Relaxed structures from a DFT study of one Kr atom in amorphous Si3N4

They can include metastable forms, forms that only their symmetry keeps from distorting, and reference structures, such as a clean host or a free molecule. Many lattices were held, and may come from another functional. Learned potentials proposed many of the starting structures, and made any amorphous part.

A cell of the film with one added Kr (1 Kr, 64 N and 48 Si atoms), relaxed in r2SCAN+rVV10:
113
Lattice="10.3632 -0.0408 -0.1365 -0.0434 10.8633 -0.0032 -0.1375 -0.0039 10.6154" pbc="T T T"
Si 5.665 2.164 0.228
N 7.402 10.529 0.197
N 10.053 4.339 0.392
N 7.263 5.507 0.403
N 4.602 6.349 0.415
N 2.219 7.42 0.355
Si 1.377 8.935 0.375
Si 2.92 3.814 0.492
N 1.815 2.392 0.621
N 4.674 3.561 0.588
N 2.538 10.172 0.774
Si 9.03 7.859 0.906
N 9.143 1.782 0.977
Si 5.61 5.087 0.973
N 10.274 9.022 1.11
Si 0.199 2.859 1.191
Si 8.752 5.059 1.274
Si 2.265 0.883 1.426
Si 3.211 6.582 1.464
N 6.337 1.728 1.831
N 2.495 5.011 1.759
N 7.556 8.191 1.79
Si 7.259 9.891 1.808
N 9.541 6.525 1.935
Si 7.954 2.209 2.24
N 8.09 3.914 2.349
N 0.954 0.485 2.427
N 3.6 1.38 2.358
N 5.617 10.099 2.544
N 5.558 5.213 2.72
Si 0.004 9.921 2.714
Si 5.212 0.888 2.794
N 0.609 3.13 2.915
N 3.733 7.372 2.897
N 8.64 10.246 2.885
Si 1.684 4.505 3.206
Si 7.002 4.606 3.425
Si 7.512 7.581 3.43
Si 4.694 8.857 3.363
Si -0.068 7.1 3.561
N 0.87 8.622 3.649
Si 0.79 1.607 3.7
Si 4.917 6.427 3.776
N 8.132 1.721 3.925
Si 3.427 2.157 3.916
N 7.671 5.995 4.042
N 5.914 7.843 3.999
N 3.031 3.854 4.094
N 0.875 5.748 4.143
Si 8.705 0.209 4.37
N 4.934 1.478 4.367
N 8.986 7.857 4.512
N 3.585 9.478 4.516
N 6.662 3.639 4.718
N -0.018 0.509 4.755
N 2.118 1.588 4.829
Si 2.041 8.694 4.9
Si 7.76 2.534 5.39
N 4.524 5.783 5.517
Si 3.388 4.306 5.683
Si 8.16 6.416 5.65
Si 1.263 0.57 5.878
Si 5.863 4.548 5.941
Si 0.998 5.85 5.919
N 2.144 7.252 5.917
N 8.182 10.399 5.867
Si 5.206 1.733 6.009
Si 8.836 8.823 6.043
N 9.693 5.746 6.245
Si 3.818 9.913 6.205
N 4.65 3.35 6.269
N 1.97 9.878 6.262
N 6.808 1.605 6.495
N 9.052 2.964 6.469
N 7.561 7.819 6.542
N 7.232 5.233 6.588
N 2.05 4.658 6.704
N 4.334 0.55 6.843
Si 3.627 7.117 6.813
N 4.673 8.504 6.801
Si 8.723 4.565 7.114
N 10.062 8.755 7.191
Si 7.604 0.316 7.339
N 0.637 0.806 7.42
Si 6.289 8.35 7.523
Si 9.869 1.993 7.734
Si 1.069 9.985 7.976
N 6.61 9.974 8.137
Si 1.978 3.717 8.28
Si 3.61 1.016 8.351
N 3.012 2.489 8.368
N 3.392 6.967 8.519
N 8.724 0.969 8.562
N 0.285 3.415 8.588
Kr 5.306 4.423 8.662
N 8.526 5.014 8.749
Si 10.018 7.834 8.683
N 2.677 10.453 8.668
N 6.195 7.156 8.805
N 0.494 6.337 8.912
Si 10.115 4.771 9.355
N 0.709 9.083 9.41
Si 7.539 6.252 9.478
Si 2.078 6.399 9.506
N 2.285 4.705 9.707
Si 4.71 7.35 9.654
Si 5.976 10.227 9.725
N 8.713 7.511 9.848
N 4.689 0.686 9.933
N 6.832 2.323 9.873
N 4.773 9.019 10.085
Si 3.5 10.156 10.107
Si 8.046 1.246 10.183

A cell of the film with one added Kr (1 Kr, 64 N and 48 Si atoms), relaxed in r2SCAN+rVV10:
113
Lattice="10.3632 -0.0408 -0.1365 -0.0434 10.8633 -0.0032 -0.1375 -0.0039 10.6154" pbc="T T T"
Si 5.628 2.218 0.173
N 7.396 10.593 0.17
N 10.07 4.367 0.417
N 7.267 5.489 0.389
N 4.623 6.351 0.419
N 2.234 7.334 0.381
Si 1.45 8.845 0.367
N 4.674 3.623 0.486
Si 2.923 3.833 0.514
N 1.856 2.437 0.726
N 2.612 10.112 0.812
Si 5.622 5.083 0.948
Si 9.041 7.847 0.889
N 9.065 1.89 0.984
Si 0.196 2.899 1.242
N -0.036 9.014 1.22
Si 8.746 5.066 1.286
Si 2.31 0.866 1.45
Si 3.248 6.556 1.49
N 6.301 1.799 1.798
N 2.535 5 1.811
N 7.567 8.214 1.767
Si 7.276 9.92 1.781
N 9.513 6.528 1.96
Si 7.908 2.268 2.239
N 0.983 0.472 2.434
N 3.621 1.388 2.38
N 8.089 3.961 2.4
N 5.651 10.148 2.558
N 5.553 5.229 2.708
Si 0.03 9.9 2.688
Si 5.237 0.941 2.814
N 8.67 10.253 2.844
N 3.748 7.393 2.904
N 0.603 3.141 2.961
Si 1.705 4.503 3.248
Si 7.528 7.604 3.424
Si 4.713 8.891 3.352
Si 6.977 4.638 3.452
Si -0.065 7.099 3.573
N 0.885 8.612 3.64
Si 0.789 1.602 3.698
Si 4.939 6.452 3.78
N 8.069 1.713 3.901
Si 3.415 2.16 3.932
N 5.929 7.878 3.987
N 7.627 6.024 4.084
N 3.046 3.851 4.159
N 0.873 5.748 4.161
Si 8.689 0.212 4.333
N 4.928 1.545 4.394
N 9 7.868 4.511
N 3.598 9.491 4.513
N -0.043 0.524 4.739
N 2.113 1.567 4.83
N 6.628 3.676 4.75
Si 2.063 8.678 4.884
Si 7.724 2.538 5.364
N 4.534 5.802 5.538
Si 3.406 4.32 5.747
Si 8.143 6.418 5.681
N 8.159 10.392 5.827
Si 1.241 0.55 5.859
Si 0.991 5.844 5.936
N 2.143 7.247 5.925
Si 5.18 1.786 6.048
Si 5.865 4.574 6.006
Si 8.827 8.83 6.037
N 1.972 9.861 6.249
Si 3.823 9.92 6.205
N 9.679 5.749 6.254
N 6.782 1.597 6.448
N 9.044 2.977 6.401
N 4.674 3.417 6.452
N 7.556 7.823 6.54
N 2.04 4.656 6.729
N 7.22 5.245 6.659
N 4.316 0.568 6.843
Si 3.631 7.1 6.814
N 4.66 8.5 6.809
Si 8.724 4.549 7.12
N 10.037 8.759 7.212
Si 7.549 0.312 7.282
N 0.602 0.767 7.383
Si 6.276 8.318 7.522
Si 9.828 1.986 7.655
Si 1.109 9.904 7.934
N 6.605 9.948 8.116
Si 1.971 3.697 8.302
Si 3.611 1.013 8.365
N 3.016 2.485 8.43
N 8.577 1.075 8.459
N 3.412 6.892 8.513
N 0.271 3.369 8.568
Si 10.048 7.758 8.66
N 2.685 10.443 8.668
N 8.539 4.96 8.761
N 6.179 7.052 8.764
N 0.494 6.263 8.882
N 0.908 8.855 9.335
Si 10.133 4.721 9.36
Si 7.547 6.202 9.458
Si 2.071 6.375 9.501
Si 4.719 7.302 9.637
N 2.233 4.685 9.734
Si 5.984 10.221 9.703
N 6.767 2.447 9.81
N 8.724 7.483 9.829
N 4.698 0.675 9.918
N 4.8 8.989 10.044
Si 7.962 1.363 10.134
Si 3.527 10.128 10.102
Kr 0.215 0.468 10.151

A cell of the film with one added Kr (1 Kr, 64 N and 48 Si atoms), relaxed in r2SCAN+rVV10:
113
Lattice="10.3632 -0.0408 -0.1365 -0.0434 10.8633 -0.0032 -0.1375 -0.0039 10.6154" pbc="T T T"
Si 5.686 2.07 0.164
N 7.627 10.31 0.217
N 10.02 4.22 0.331
N 2.283 7.418 0.348
Si 1.405 8.911 0.345
N 7.309 5.448 0.382
N 4.672 6.4 0.402
Si 3.009 3.808 0.485
N 1.953 2.392 0.593
N 4.797 3.558 0.553
N 2.561 10.157 0.721
Si 0.149 2.622 0.927
Si 9.048 7.803 0.895
Si 5.665 5.118 0.964
N 10.303 8.966 1.084
N 9.023 1.766 1.309
Si 8.794 4.981 1.284
Si 2.299 0.864 1.397
Si 3.275 6.598 1.46
N 2.564 5.015 1.717
N 6.297 1.714 1.771
N 7.575 8.085 1.816
Si 7.304 9.781 1.81
N 9.59 6.46 1.906
N 0.972 0.464 2.397
N 3.596 1.322 2.385
Si 7.834 2.242 2.361
N 8.041 3.931 2.402
N 5.666 10.098 2.544
N 5.558 5.272 2.698
Si 0.033 9.888 2.672
Si 5.213 0.881 2.795
N 0.658 3.094 2.797
N 3.758 7.411 2.896
N 8.675 10.179 2.852
Si 1.689 4.455 3.131
Si 6.953 4.635 3.449
Si 4.727 8.883 3.378
Si -0.031 7.073 3.526
Si 7.535 7.553 3.466
N 0.901 8.607 3.615
Si 0.766 1.627 3.652
Si 4.939 6.468 3.775
Si 3.372 2.106 3.924
N 7.899 1.631 3.955
N 5.94 7.87 4.024
N 3.043 3.824 4.053
N 0.918 5.728 4.106
N 7.661 5.982 4.091
Si 8.672 0.199 4.274
N 4.898 1.462 4.379
N 9.033 7.831 4.476
N 3.609 9.509 4.525
N 10.273 0.519 4.585
N 6.522 3.628 4.686
N 2.054 1.584 4.863
Si 2.062 8.713 4.861
Si 7.744 2.599 5.354
N 4.54 5.804 5.479
Si 3.405 4.357 5.6
Si 8.163 6.351 5.697
N 8.12 10.277 5.705
Si 1.127 0.584 5.897
Si 5.858 4.576 5.941
Si 1.001 5.878 5.871
N 2.161 7.284 5.894
Si 5.139 1.806 5.995
Si 8.864 8.733 5.993
N 9.059 3.037 6.211
N 1.926 9.894 6.217
Si 3.774 9.958 6.225
N 4.584 3.393 6.343
N 9.726 5.772 6.263
N 6.755 1.644 6.481
N 7.569 7.787 6.532
N 2.115 4.743 6.649
N 7.236 5.197 6.6
Si 3.629 7.169 6.82
N 4.694 8.557 6.805
Si 7.295 0.155 6.911
N 4.273 0.633 6.862
Si 8.806 4.447 7.058
N 10.069 8.661 7.162
N 0.436 0.595 7.467
Si 6.31 8.312 7.527
Si 1.058 9.851 7.925
N 6.693 9.987 8.086
Si 1.98 3.894 8.185
Si 3.462 0.999 8.344
N 2.34 2.239 8.313
N 0.3 3.61 8.419
N 3.431 7.032 8.528
Si 0.501 1.878 8.602
N 2.689 10.352 8.608
Kr 5.523 4.212 8.688
N 8.506 5.003 8.69
Si 10.035 7.759 8.678
N 6.208 7.126 8.791
N 0.547 6.29 8.968
Si 10.054 4.774 9.336
N 0.718 9.011 9.385
Si 7.556 6.22 9.457
Si 2.152 6.387 9.519
N 2.515 4.689 9.628
N 6.865 1.518 9.74
Si 4.772 7.46 9.674
Si 6.178 10.558 9.684
N 8.731 7.459 9.835
N 4.492 0.841 9.888
N 9.972 1.425 9.85
N 4.921 9.165 10.037
Si 3.551 10.156 10.069
Si 8.393 1.02 10.478

A cell of the film with one added Kr (1 Kr, 64 N and 48 Si atoms), relaxed in r2SCAN+rVV10:
113
Lattice="10.3632 -0.0408 -0.1365 -0.0434 10.8633 -0.0032 -0.1375 -0.0039 10.6154" pbc="T T T"
Si 8.47 1.29 -0.072
Si 5.836 2.235 0.125
N 7.477 10.528 0.174
Si 1.373 8.95 0.324
N 4.819 3.646 0.361
N 10.012 4.261 0.374
N 7.277 5.489 0.364
N 4.621 6.404 0.403
N 2.241 7.457 0.352
Si 3.032 3.859 0.457
N 1.969 2.449 0.587
N 2.532 10.207 0.722
Si 5.643 5.138 0.914
Si 8.987 7.842 0.855
Si 0.157 2.67 1.021
N 10.25 9.013 1.026
Si 8.747 5.011 1.281
Si 2.258 0.909 1.414
N 9.042 1.807 1.439
Si 3.238 6.617 1.456
N 2.557 5.028 1.731
N 6.261 1.826 1.802
N 7.53 8.183 1.776
Si 7.257 9.887 1.786
N 9.506 6.515 1.896
N 3.557 1.389 2.374
Si 7.805 2.313 2.407
N 0.961 0.471 2.454
N 8.021 4 2.451
N 5.618 10.178 2.532
Si -0.012 9.908 2.627
N 5.511 5.28 2.67
Si 5.177 0.973 2.79
N 0.685 3.097 2.829
N 8.655 10.249 2.819
N 3.719 7.439 2.883
Si 1.68 4.485 3.146
Si 4.682 8.931 3.336
Si 10.276 7.056 3.373
Si 7.494 7.6 3.436
Si 6.885 4.663 3.475
N 0.853 8.624 3.569
Si 0.706 1.628 3.705
Si 4.914 6.498 3.752
Si 3.308 2.155 3.907
N 7.857 1.672 3.987
N 5.896 7.921 3.981
N 3.024 3.866 4.098
N 0.845 5.735 4.091
N 7.54 6.033 4.13
Si 8.613 0.219 4.277
N 4.829 1.562 4.374
N 8.994 7.853 4.439
N 3.546 9.544 4.472
N 10.206 0.554 4.709
N 6.459 3.677 4.745
Si 2.009 8.72 4.823
N 2.021 1.613 4.868
Si 7.661 2.601 5.398
N 4.501 5.837 5.489
Si 3.385 4.394 5.646
N 7.875 10.186 5.556
Si 8.088 6.346 5.722
Si 1.16 0.627 5.944
Si 0.928 5.875 5.861
N 2.077 7.283 5.857
Si 8.784 8.747 5.946
Si 5.054 1.881 5.994
Si 5.803 4.612 6.017
N 1.909 9.881 6.204
Si 3.737 9.953 6.169
N 8.968 3.054 6.261
N 9.653 5.766 6.26
N 6.636 1.604 6.443
N 4.558 3.472 6.521
N 7.529 7.771 6.543
N 2.079 4.775 6.667
N 7.156 5.227 6.697
N 4.608 8.508 6.716
Si 7.016 0.036 6.786
N 4.21 0.641 6.801
Si 3.54 7.144 6.774
Si 8.707 4.457 7.088
N 9.999 8.764 7.13
Si 6.191 8.217 7.466
N 0.818 0.722 7.592
Si 1.157 9.878 7.919
Kr 8.744 0.608 8.048
N 6.438 9.877 8.022
Si 2.065 3.939 8.224
Si 3.578 0.981 8.365
N 2.582 2.329 8.507
N 0.407 3.584 8.513
N 3.351 7.061 8.493
Si 9.974 7.817 8.635
N 2.792 10.33 8.64
N 8.513 4.987 8.716
N 6.109 7.019 8.735
Si 0.791 1.933 8.88
N 0.48 6.334 8.962
N 0.719 9.034 9.344
Si 10.064 4.767 9.356
Si 7.516 6.199 9.422
Si 2.079 6.451 9.512
Si 4.696 7.371 9.64
N 2.512 4.79 9.65
Si 6.039 10.277 9.677
N 4.739 0.744 9.845
N 8.644 7.521 9.782
N 7.097 2.214 9.863
N 10.085 1.482 10.057
N 4.87 9.041 10.121
Si 3.573 10.141 10.123

A cell of the film (64 N and 48 Si atoms), relaxed in r2SCAN+rVV10:
112
Lattice="10.3632 -0.0408 -0.1365 -0.0434 10.8633 -0.0032 -0.1375 -0.0039 10.6154" pbc="T T T"
Si 5.697 2.127 0.082
N 7.59 10.352 0.224
N 4.831 3.637 0.319
Si 1.385 8.927 0.347
Si 3.01 3.829 0.441
N 10.024 4.24 0.358
N 7.293 5.436 0.363
N 4.656 6.433 0.399
N 2.255 7.427 0.361
N 1.959 2.409 0.581
N 2.551 10.174 0.721
Si 0.149 2.638 0.937
Si 5.654 5.137 0.912
Si 9.008 7.817 0.888
N 10.274 8.977 1.076
N 8.999 1.805 1.306
Si 8.773 4.991 1.296
Si 2.296 0.886 1.401
Si 3.27 6.614 1.463
N 6.254 1.8 1.739
N 2.599 5.007 1.725
N 7.544 8.102 1.823
Si 7.279 9.801 1.813
N 9.547 6.478 1.912
N 0.955 0.482 2.389
N 3.579 1.364 2.404
Si 7.803 2.277 2.353
N 8.039 3.962 2.448
N 5.653 10.152 2.561
N 5.543 5.271 2.673
Si 0.012 9.904 2.661
Si 5.208 0.949 2.804
N 0.68 3.105 2.801
N 8.658 10.204 2.838
N 3.75 7.427 2.901
Si 1.71 4.466 3.146
Si 4.713 8.915 3.38
Si 6.915 4.646 3.479
Si -0.046 7.093 3.518
Si 7.522 7.563 3.483
N 0.894 8.626 3.598
Si 0.751 1.637 3.653
Si 4.94 6.48 3.772
N 7.839 1.64 3.944
Si 3.346 2.124 3.951
N 5.923 7.898 4.021
N 3.055 3.842 4.114
N 0.905 5.743 4.095
N 7.586 6 4.158
Si 8.639 0.215 4.262
N 4.878 1.523 4.412
N 9.03 7.848 4.452
N 3.589 9.536 4.526
N 10.238 0.542 4.579
N 6.478 3.658 4.744
N 2.026 1.593 4.873
Si 2.046 8.732 4.855
Si 7.714 2.605 5.356
N 4.543 5.825 5.512
Si 3.423 4.38 5.667
N 8.094 10.267 5.684
Si 8.118 6.313 5.766
Si 1.088 0.596 5.898
Si 0.981 5.893 5.861
N 2.143 7.299 5.884
Si 5.13 1.858 6.046
Si 5.853 4.597 6.038
Si 8.846 8.723 5.974
N 9.053 3.028 6.18
N 1.899 9.911 6.216
Si 3.75 9.986 6.226
N 9.708 5.763 6.271
N 6.75 1.637 6.488
N 4.603 3.455 6.546
N 7.55 7.781 6.536
N 2.092 4.768 6.657
N 7.226 5.171 6.708
Si 3.609 7.184 6.814
N 4.67 8.578 6.803
Si 7.282 0.143 6.901
N 4.241 0.666 6.864
Si 8.853 4.401 7.103
N 10.04 8.67 7.159
N 0.399 0.605 7.469
Si 6.283 8.306 7.523
Si 1.032 9.862 7.924
N 6.682 9.979 8.081
Si 1.948 3.916 8.178
Si 3.432 1.024 8.347
N 2.294 2.258 8.32
N 0.252 3.638 8.394
N 3.394 7.058 8.522
Si 0.475 1.893 8.598
N 2.661 10.375 8.609
N 8.498 4.981 8.719
Si 9.996 7.778 8.681
N 6.158 7.079 8.763
N 0.511 6.314 8.979
Si 10.047 4.795 9.365
Si 7.524 6.197 9.435
N 0.693 9.023 9.386
Si 2.119 6.418 9.517
N 2.465 4.717 9.616
N 6.869 1.546 9.692
Si 4.744 7.467 9.659
Si 6.159 10.575 9.669
N 8.679 7.471 9.824
N 4.487 0.858 9.869
N 9.966 1.448 9.861
N 4.907 9.176 10.017
Si 3.538 10.172 10.062
Si 8.376 1.052 10.473

A cell of the film with one added Kr (1 Kr, 64 N and 48 Si atoms), relaxed in r2SCAN+rVV10:
113
Lattice="10.8971 -0.1097 -0.2311 -0.1104 10.5934 0.0363 -0.2316 0.0362 10.5687" pbc="T T T"
N 1.313 4.833 0.204
Si 5.345 6.644 0.224
N 8.502 1.555 0.457
Si 9.508 2.958 0.527
N 3.119 2.534 0.559
N 7.108 6.599 0.589
N 4.679 8.192 0.627
N 8.182 4.258 0.936
Si 7.914 8.233 1.141
N 0.251 8.189 1.175
Si 6.643 3.043 1.347
Si 1.581 9.338 1.406
N -0.032 2.877 1.8
N 4.709 6.091 1.777
Si 8.085 0.608 1.939
Si 0.98 4.379 1.866
Si 8.025 5.733 1.969
N 7.265 9.555 2.021
Si 3.53 2.97 2.124
N 8.913 7.184 2.116
N 5.214 3.552 2.241
N 1.267 0.163 2.263
Si 10.615 7.15 2.347
Si 4.208 7.745 2.252
N 6.887 1.745 2.393
N 2.674 8.527 2.486
N 2.484 4.241 2.714
N 0.016 5.507 2.732
Si 0.111 1.435 2.824
Si 5.496 5.094 2.924
N 9.479 0.498 3.028
N 3.77 1.491 3.001
N 7.169 5.253 3.309
Si 5.455 1.624 3.395
Si 2.382 0.575 3.533
N 5.334 8.021 3.588
Si 6.506 9.299 3.622
N 9.561 3.263 3.988
N 5.881 0.119 4.077
N 1.223 1.806 4.06
Si 10.409 4.676 4.069
N 0.293 7.952 4.051
Si 2.023 8.27 4.09
Si 2.955 5.105 4.233
N 2.987 6.833 4.403
N 4.818 5.249 4.478
Si 9.02 10.498 4.713
N 9.485 5.943 4.785
N 7.825 9.195 4.783
N 2.196 9.897 4.829
N 5.694 2.452 4.901
Si 7.784 5.522 4.983
Si 4.946 6.999 5.016
N 3.211 3.666 5.174
Si 1.742 2.878 5.285
Si 10.456 7.271 5.337
Si 8.899 2.893 5.436
N 0.906 4.473 5.361
Si 6.289 0.95 5.518
N 8.131 1.228 5.526
Si 4.838 3.733 5.56
N 6.744 6.763 5.566
N 10.428 10.189 5.782
N 7.786 4.099 5.989
Si 1.36 0.072 6.076
Si 7.642 8.078 6.17
N 1.967 1.664 6.417
N 1.03 7.095 6.486
N 4.321 7.572 6.549
N 9.315 7.896 6.482
Si 1.164 5.388 6.846
N 5.759 0.302 6.858
N 9.861 2.345 6.873
N 5.284 4.151 7.154
Si 2.684 7.21 7.176
Si 8.533 1.307 7.27
N 2.806 5.498 7.306
Si 9.889 9.306 7.258
Si 6.996 3.957 7.547
N 6.903 8.367 7.751
N 1.57 10.354 7.816
N 8.692 10.348 7.917
Si 5.268 7.882 7.97
Si 2.301 1.391 8.067
N 0.091 4.928 8.074
N 7.476 2.329 8.168
Si 4.218 5.069 8.194
Si 5.14 0.171 8.337
Si -0.211 3.231 8.346
N 7.284 5.114 8.644
N 4.505 9.21 8.71
N 3.901 1.342 8.782
N 1.363 2.656 8.828
N 2.401 7.797 8.77
N -0.267 8.722 8.917
Si 7.521 9.529 8.897
Si 1.358 9.12 8.956
N 4.898 6.488 9.051
N 6.529 0.096 9.473
N 3.664 4.112 9.451
Si 10.61 5.074 9.498
N 9.78 3.533 9.571
Si 7.092 1.658 9.701
Si 4.211 2.565 9.945
Si 3.459 8.684 9.903
Si 2.111 3.687 10.037
Si 7.911 5.571 10.005
N 9.513 6.265 10.011
Si 9.904 7.96 10.088
N 8.377 8.789 10.244
Kr -0.181 0.706 10.259
N 5.841 2.609 10.393
N 2.103 9.598 10.454

A cell of the film with one added Kr (1 Kr, 64 N and 48 Si atoms), relaxed in r2SCAN+rVV10:
113
Lattice="10.8971 -0.1097 -0.2311 -0.1104 10.5934 0.0363 -0.2316 0.0362 10.5687" pbc="T T T"
N 1.311 4.816 0.211
Si 5.322 6.547 0.222
N 8.604 1.468 0.384
Si 9.548 2.907 0.496
N 3.18 2.577 0.601
N 7.098 6.574 0.587
N 4.53 8 0.6
N 8.199 4.242 0.928
Kr 4.804 0.088 1.036
Si 7.904 8.216 1.143
N 0.216 8.216 1.185
Si 6.678 3.074 1.341
Si 1.553 9.351 1.387
N -0.006 2.86 1.776
N 4.737 6.001 1.808
Si 8.135 0.603 1.917
Si 0.978 4.388 1.873
Si 8.025 5.713 1.966
N 7.301 9.551 2.025
N 8.902 7.169 2.111
N 1.287 0.205 2.217
Si 3.523 3 2.182
N 5.247 3.494 2.316
Si 10.602 7.161 2.35
Si 4.148 7.649 2.269
N 6.983 1.787 2.381
N 2.637 8.512 2.468
N 2.471 4.27 2.739
N 0.005 5.516 2.725
Si 0.12 1.431 2.809
N 9.503 0.493 3.025
Si 5.523 5.057 2.979
N 3.748 1.601 3.154
N 7.193 5.236 3.326
Si 5.504 1.726 3.39
Si 2.381 0.612 3.542
N 5.324 8.028 3.567
Si 6.495 9.321 3.611
N 5.904 0.174 4.031
N 9.58 3.275 3.993
N 1.193 1.802 4.081
Si 10.413 4.695 4.065
N 0.28 7.968 4.052
Si 2.009 8.291 4.077
Si 2.93 5.11 4.274
N 2.998 6.854 4.38
N 4.817 5.256 4.51
Si 9.015 10.512 4.709
N 9.493 5.957 4.797
N 7.811 9.211 4.784
N 2.18 9.919 4.814
N 5.747 2.489 4.925
Si 7.798 5.535 4.994
Si 4.959 7.016 5.015
N 3.217 3.66 5.193
Si 1.741 2.883 5.289
N 0.941 4.509 5.323
Si 10.452 7.292 5.341
Si 8.905 2.904 5.434
Si 6.279 0.952 5.512
N 8.131 1.233 5.529
Si 4.842 3.735 5.58
N 6.753 6.777 5.565
N 10.419 10.209 5.779
N 7.805 4.117 5.994
Si 1.345 0.103 6.062
Si 7.644 8.097 6.171
N 1.922 1.7 6.462
N 1.022 7.097 6.477
N 4.33 7.598 6.547
N 9.319 7.927 6.491
N 5.682 0.271 6.813
Si 1.174 5.393 6.833
N 9.873 2.352 6.866
Si 2.687 7.224 7.142
N 5.292 4.147 7.166
N 2.823 5.516 7.249
Si 8.546 1.326 7.264
Si 9.887 9.348 7.264
Si 7.006 3.974 7.541
N 6.907 8.385 7.752
N 1.576 10.334 7.783
Si 5.277 7.869 7.982
N 8.714 10.391 7.955
Si 2.274 1.358 8.105
N 7.475 2.345 8.14
N 0.163 4.868 8.084
Si 4.198 5.055 8.17
Si 5.123 0.153 8.319
Si -0.204 3.18 8.373
N 7.311 5.138 8.625
N 2.356 7.789 8.73
N 10.596 8.702 8.722
N 3.894 1.336 8.786
N 4.516 9.184 8.76
Si 1.327 9.132 8.937
Si 7.531 9.545 8.899
N 1.273 2.492 8.981
N 4.894 6.444 9.033
N 6.538 0.126 9.418
N 3.589 4.07 9.38
Si 10.624 5.065 9.49
N 9.77 3.535 9.557
Si 7.122 1.672 9.674
Si 4.23 2.58 9.932
Si 3.399 8.615 9.875
Si 7.931 5.569 9.997
N 9.535 6.274 9.987
Si 2.079 3.625 10.069
Si 9.888 7.984 10.095
N 8.355 8.784 10.247
N 5.881 2.664 10.372
N 2.051 9.582 10.424

A cell of the film with one added Kr (1 Kr, 64 N and 48 Si atoms), relaxed in r2SCAN+rVV10:
113
Lattice="10.8971 -0.1097 -0.2311 -0.1104 10.5934 0.0363 -0.2316 0.0362 10.5687" pbc="T T T"
N 6.078 2.425 -0.075
N 1.33 4.798 0.164
Si 5.325 6.666 0.206
N 8.628 1.339 0.465
Si 9.466 2.871 0.534
N 7.09 6.579 0.506
N 3.134 2.553 0.644
N 4.702 8.248 0.621
N 8.163 3.965 1.149
Si 7.894 8.142 1.182
N 0.248 8.278 1.244
Si 6.673 2.985 1.412
Si 1.579 9.418 1.409
N 4.67 6.136 1.731
N -0.026 2.846 1.784
Si 0.988 4.333 1.812
Si 8.045 5.574 1.75
Si 8.122 0.548 1.966
N 8.947 7.049 1.998
N 7.312 9.468 2.073
N 1.261 0.229 2.235
Si 3.583 2.995 2.185
Si 4.204 7.793 2.218
N 5.258 3.594 2.259
N 6.876 1.627 2.398
Si 10.617 7.125 2.352
N 2.682 8.588 2.478
N 2.474 4.241 2.695
N 0.08 5.495 2.696
Si 0.098 1.458 2.848
Si 5.49 5.166 2.867
N 3.814 1.491 3.037
N 9.491 0.473 3.088
N 7.155 5.426 3.181
Si 5.502 1.556 3.449
Si 2.393 0.614 3.511
N 5.277 8.024 3.629
Si 6.51 9.256 3.686
Si 10.483 4.666 4.023
N 0.275 7.995 4.041
N 1.242 1.813 4.084
N 9.645 3.25 4.068
Si 1.978 8.345 4.06
N 5.898 0.069 4.174
Si 2.8 5.074 4.226
N 4.776 5.338 4.393
N 2.878 6.848 4.374
Si 7.932 5.522 4.735
N 9.593 5.973 4.698
N 7.845 9.112 4.821
N 2.184 9.944 4.816
Si 9.009 10.495 4.762
N 5.783 2.474 4.885
Si 4.569 7.035 4.918
N 3.261 3.66 5.1
Si 1.781 2.869 5.311
N 1.036 4.548 5.274
Si 10.492 7.294 5.343
Si 8.905 2.888 5.499
Si 4.914 3.869 5.452
Si 6.337 0.931 5.6
N 8.135 1.202 5.581
N 7.818 4.184 5.825
N 6.995 6.553 5.761
N 10.421 10.182 5.796
Si 1.327 0.109 6.061
Si 7.727 8.016 6.21
N 1.809 1.705 6.531
N 1.024 7.08 6.513
N 4.241 7.572 6.526
N 9.397 7.89 6.551
N 5.824 0.189 6.943
N 9.84 2.314 6.909
N 5.333 4.734 6.945
Si 1.144 5.364 6.865
Si 6.981 5.133 6.997
Kr 4.361 2.393 7.144
Si 2.628 7.191 7.248
Si 9.918 9.343 7.29
Si 8.497 1.317 7.384
N 2.753 5.484 7.375
N 6.879 8.301 7.738
N 1.597 10.272 7.76
Si 5.223 7.844 7.926
N 8.686 10.306 7.939
N 0.098 4.814 8.061
Si 2.206 1.271 8.21
Si 10.639 3.027 8.192
Si 4.197 5.077 8.211
N 7.507 2.208 8.321
Si 5.161 0.064 8.449
N 7.556 5.465 8.469
N 4.464 9.122 8.684
N 2.352 7.77 8.845
Si 7.488 9.501 8.85
N 1.252 2.461 9.028
N -0.267 8.915 9.018
Si 1.365 9.141 8.977
N 3.79 1.041 9.12
N 4.869 6.47 9.063
N 3.685 3.959 9.385
Si 10.587 5.015 9.485
N 9.754 3.511 9.608
Si 7.979 6.497 9.579
N 6.4 10.537 9.634
Si 7.126 1.537 9.759
Si 3.438 8.7 9.926
N 9.663 6.352 9.952
Si 4.22 2.428 10.075
Si 2.117 3.605 10.057
Si 10.026 8.014 10.136
N 8.289 8.474 10.115
N 2.086 9.642 10.459
